Relaxed structures: P63/mmc Mg(0001) on Pnma LaYO3(100)

17 cells of Mg(0001) on 3 of LaYO3(100), with [5-4-10] along [010]; the film is strained by +3.3% and −0.5% in the plane and −0.6% along its normal. The learned potential PET-MAD placed the film on the substrate, for up to three pairs of terminations. DFT then relaxed up to 6 Å on each side of the interface, with the rest of the substrate held and the rest of the film rigid, and the same atoms of each slab alone.

The interface (La36Mg85O108Y36), relaxed in r2SCAN+rVV10:
265
Lattice="0 8.4871 0 -17.6027 0 0 0 0 43.2" pbc="T T F"
O -12.485 0.135 6.947
O -6.617 0.135 6.947
O -0.75 0.135 6.947
O -12.484 4.106 6.949
O -6.617 4.106 6.949
O -0.749 4.106 6.949
O -15.321 2.12 7.414
O -9.453 2.12 7.414
O -3.586 2.12 7.414
La -11.786 6.365 7.598
La -5.918 6.365 7.598
La -0.051 6.365 7.598
Y -14.501 0.098 7.808
Y -8.633 0.098 7.808
Y -2.766 0.098 7.808
Y -14.502 4.144 7.809
Y -8.634 4.144 7.809
Y -2.766 4.144 7.809
La -17.541 2.122 7.901
La -11.673 2.122 7.901
La -5.805 2.122 7.901
O -14.029 6.364 8.019
O -8.161 6.364 8.019
O -2.293 6.364 8.019
O -16.336 4.877 8.971
O -10.469 4.877 8.971
O -4.601 4.877 8.971
O -16.337 7.856 8.968
O -10.47 7.856 8.968
O -4.602 7.856 8.968
O -13.595 0.545 9.68
O -7.727 0.545 9.68
O -1.86 0.545 9.68
O -13.594 3.692 9.68
O -7.726 3.692 9.68
O -1.858 3.692 9.68
O -16.831 2.121 10.358
O -10.963 2.121 10.358
O -5.096 2.121 10.358
La -14.804 6.365 10.444
La -8.936 6.365 10.444
La -3.069 6.365 10.444
Y -17.573 0.01 10.762
Y -11.706 0.01 10.762
Y -5.838 0.01 10.762
Y -17.572 4.232 10.763
Y -11.704 4.232 10.763
Y -5.836 4.232 10.763
La -14.582 2.121 11.123
La -8.714 2.121 11.123
La -2.847 2.121 11.123
O -12.456 6.366 11.063
O -6.588 6.366 11.063
O -0.72 6.366 11.063
O -15.795 4.83 11.966
O -9.928 4.83 11.966
O -4.06 4.83 11.966
O -15.795 7.901 11.966
O -9.928 7.901 11.966
O -4.06 7.901 11.966
O -12.861 0.587 12.647
O -6.994 0.587 12.647
O -1.126 0.587 12.647
O -12.861 3.657 12.647
O -6.994 3.657 12.647
O -1.126 3.657 12.647
O -15.433 2.122 13.462
O -9.565 2.122 13.462
O -3.697 2.122 13.462
La -17.51 6.365 13.523
La -11.642 6.365 13.523
La -5.774 6.365 13.523
Y -14.669 0 13.825
Y -8.801 0 13.825
Y -2.934 0 13.825
Y -14.669 4.244 13.825
Y -8.801 4.244 13.825
Y -2.934 4.244 13.825
La -11.828 2.122 14.128
La -5.961 2.122 14.128
La -0.093 2.122 14.128
O -13.905 6.365 14.189
O -8.038 6.365 14.189
O -2.17 6.365 14.189
O -16.477 4.83 15.004
O -10.609 4.83 15.004
O -4.741 4.83 15.004
O -16.477 7.901 15.004
O -10.609 7.901 15.004
O -4.741 7.901 15.004
O -13.543 0.587 15.685
O -7.675 0.587 15.685
O -1.808 0.587 15.685
O -13.543 3.657 15.685
O -7.675 3.657 15.685
O -1.808 3.657 15.685
O -16.839 2.122 16.499
O -10.972 2.122 16.499
O -5.104 2.122 16.499
La -14.762 6.365 16.561
La -8.895 6.365 16.561
La -3.027 6.365 16.561
Y -11.735 0 16.863
Y -5.868 0 16.863
Y 0 0 16.863
Y -11.735 4.244 16.863
Y -5.868 4.244 16.863
Y 0 4.244 16.863
La -14.576 2.122 17.165
La -8.708 2.122 17.165
La -2.841 2.122 17.165
O -12.499 6.365 17.227
O -6.631 6.365 17.227
O -0.764 6.365 17.227
O -15.795 4.83 18.041
O -9.928 4.83 18.041
O -4.06 4.83 18.041
O -15.795 7.901 18.041
O -9.928 7.901 18.041
O -4.06 7.901 18.041
O -12.861 0.587 18.722
O -6.994 0.587 18.722
O -1.126 0.587 18.722
O -12.861 3.657 18.722
O -6.994 3.657 18.722
O -1.126 3.657 18.722
O -15.399 2.121 19.639
O -9.553 2.111 19.552
O -3.629 2.127 19.583
La -11.606 6.345 19.553
La -17.506 6.364 19.604
La -5.841 6.344 19.693
Y -8.801 0.005 19.887
Y -14.656 4.249 19.915
Y -8.79 4.225 19.918
Y -2.917 4.247 19.876
Y -14.662 8.48 19.867
Y -2.928 8.473 19.878
La -5.948 2.118 20.207
La -11.791 2.159 20.18
O -13.901 6.362 20.235
O -8.157 6.356 20.202
La -0.144 2.131 20.261
O -2.138 6.367 20.262
O -10.749 4.662 20.948
O -4.743 4.716 21.039
O -4.764 7.974 21.005
O -16.48 7.912 21.138
O -10.663 7.912 21.067
O -16.412 4.907 21.216
O -1.718 0.639 21.693
O -7.581 3.543 21.693
O -7.695 0.501 21.797
O -13.55 3.684 21.801
O -1.654 3.723 21.757
O -13.624 0.38 21.855
O -11.129 2.102 22.518
O -5.194 2.073 22.53
O -16.904 2.156 22.598
La -3.037 6.258 22.593
La -14.699 6.452 22.573
La -8.752 6.513 22.637
O -6.474 6.325 22.697
Y -5.841 4.244 22.943
Y -11.655 4.294 22.916
Y -11.702 8.412 22.948
Y -5.797 8.408 22.923
La -14.68 2.05 23.02
Y -0.032 8.431 22.959
La -8.879 2.094 23.122
La -2.98 2.145 23.058
Y -17.508 4.343 23.066
O -12.482 6.315 23.404
O -0.829 6.399 23.467
O -9.629 4.651 23.711
O -3.761 4.369 23.762
O -3.863 7.996 23.837
O -9.759 8.307 23.885
O -15.557 4.947 24.217
O -15.826 8.098 24.202
Mg -12.504 6.096 25.572
Mg -15.752 6.531 25.61
Mg -1.185 6.624 25.642
Mg -3.409 4.335 25.738
Mg -9.501 5.035 25.683
Mg -4.179 7.561 25.779
Mg -10.225 8.397 25.848
Mg -16.485 0.894 25.878
Mg -14.807 3.76 25.86
Mg -13.435 0.499 26.106
Mg -5.402 1.908 26.127
Mg -11.669 2.891 26.121
Mg -1.958 1.192 26.229
Mg -7.264 7.84 26.186
Mg -0.334 3.681 26.309
Mg -6.481 4.844 26.255
Mg -8.379 2.323 26.447
Mg -10.929 6.573 28.417
Mg -14.066 7.059 28.439
Mg -17.155 7.585 28.422
Mg -15.003 1.642 28.556
Mg -3.574 2.613 28.568
Mg -13.007 4.119 28.612
Mg -16.101 4.639 28.603
Mg -1.624 5.093 28.637
Mg -4.677 5.623 28.561
Mg -5.675 0.104 28.674
Mg -8.819 0.519 28.715
Mg -11.88 1.104 28.672
Mg -9.886 3.629 28.678
Mg -7.849 6.048 28.675
Mg -2.638 8.026 28.651
Mg -0.499 2.05 28.768
Mg -6.699 3.084 28.774
Mg -13.606 0.367 31.179
Mg -16.712 0.867 31.179
Mg -2.216 1.366 31.179
Mg -5.322 1.865 31.179
Mg -8.429 2.364 31.179
Mg -11.535 2.864 31.179
Mg -14.641 3.363 31.179
Mg -0.145 3.862 31.179
Mg -3.251 4.361 31.179
Mg -6.358 4.86 31.179
Mg -9.464 5.36 31.179
Mg -12.57 5.859 31.179
Mg -15.677 6.358 31.179
Mg -1.18 6.857 31.179
Mg -4.287 7.357 31.179
Mg -7.393 7.856 31.179
Mg -10.499 8.355 31.179
Mg -5.699 0.071 33.759
Mg -8.805 0.571 33.759
Mg -11.912 1.07 33.759
Mg -15.018 1.569 33.759
Mg -0.521 2.068 33.759
Mg -3.628 2.568 33.759
Mg -6.734 3.067 33.759
Mg -9.841 3.566 33.759
Mg -12.947 4.065 33.759
Mg -16.053 4.564 33.759
Mg -1.557 5.064 33.759
Mg -4.663 5.563 33.759
Mg -7.77 6.062 33.759
Mg -10.876 6.561 33.759
Mg -13.982 7.061 33.759
Mg -17.089 7.56 33.759
Mg -2.592 8.059 33.759
Mg -13.606 0.368 36.356
Mg -16.712 0.867 36.356
Mg -2.216 1.366 36.356
Mg -5.322 1.865 36.356
Mg -8.428 2.365 36.356
Mg -11.535 2.864 36.356
Mg -14.641 3.363 36.356
Mg -0.145 3.862 36.356
Mg -3.251 4.362 36.356
Mg -6.358 4.861 36.356
Mg -9.464 5.36 36.356
Mg -12.57 5.859 36.356
Mg -15.677 6.359 36.356
Mg -1.18 6.858 36.356
Mg -4.287 7.357 36.356
Mg -7.393 7.856 36.356
Mg -10.499 8.355 36.356

The strained slab of P63/mmc Mg(0001) alone (Mg85), relaxed in r2SCAN+rVV10:
85
Lattice="0 8.4871 0 -17.6027 0 0 0 0 24" pbc="T T F"
Mg -13.663 0.386 6.812
Mg -16.77 0.885 6.812
Mg -2.274 1.384 6.813
Mg -5.38 1.883 6.813
Mg -8.487 2.382 6.811
Mg -11.593 2.881 6.813
Mg -14.7 3.381 6.811
Mg -0.203 3.881 6.812
Mg -3.309 4.379 6.813
Mg -6.415 4.878 6.812
Mg -9.522 5.377 6.812
Mg -12.628 5.877 6.813
Mg -15.734 6.377 6.813
Mg -1.238 6.876 6.812
Mg -4.345 7.375 6.813
Mg -7.451 7.874 6.812
Mg -10.557 8.373 6.812
Mg -5.76 0.099 9.447
Mg -8.866 0.599 9.447
Mg -11.972 1.097 9.447
Mg -15.079 1.597 9.447
Mg -0.583 2.096 9.446
Mg -3.689 2.595 9.447
Mg -6.795 3.095 9.446
Mg -9.902 3.594 9.447
Mg -13.008 4.093 9.447
Mg -16.115 4.592 9.447
Mg -1.618 5.092 9.447
Mg -4.725 5.591 9.447
Mg -7.831 6.09 9.446
Mg -10.937 6.589 9.447
Mg -14.044 7.089 9.447
Mg -17.15 7.588 9.446
Mg -2.654 8.087 9.447
Mg -13.657 0.381 12
Mg -16.763 0.88 12
Mg -2.267 1.379 12
Mg -5.373 1.878 12
Mg -8.479 2.377 12
Mg -11.586 2.877 12
Mg -14.692 3.376 12
Mg -0.196 3.875 12
Mg -3.302 4.374 12
Mg -6.408 4.874 12
Mg -9.515 5.373 12
Mg -12.621 5.872 12
Mg -15.727 6.371 12
Mg -1.231 6.871 12
Mg -4.338 7.37 12
Mg -7.444 7.869 12
Mg -10.55 8.368 12
Mg -5.75 0.085 14.58
Mg -8.856 0.584 14.58
Mg -11.962 1.083 14.58
Mg -15.069 1.582 14.58
Mg -0.572 2.082 14.58
Mg -3.679 2.581 14.58
Mg -6.785 3.08 14.58
Mg -9.891 3.579 14.58
Mg -12.998 4.079 14.58
Mg -16.104 4.578 14.58
Mg -1.608 5.077 14.58
Mg -4.714 5.576 14.58
Mg -7.821 6.075 14.58
Mg -10.927 6.575 14.58
Mg -14.033 7.074 14.58
Mg -17.14 7.573 14.58
Mg -2.643 8.072 14.58
Mg -13.657 0.381 17.177
Mg -16.763 0.88 17.177
Mg -2.267 1.379 17.177
Mg -5.373 1.879 17.177
Mg -8.479 2.378 17.177
Mg -11.586 2.877 17.177
Mg -14.692 3.376 17.177
Mg -0.196 3.876 17.177
Mg -3.302 4.375 17.177
Mg -6.408 4.874 17.177
Mg -9.515 5.373 17.177
Mg -12.621 5.872 17.177
Mg -15.727 6.372 17.177
Mg -1.231 6.871 17.177
Mg -4.338 7.37 17.177
Mg -7.444 7.869 17.177
Mg -10.55 8.369 17.177
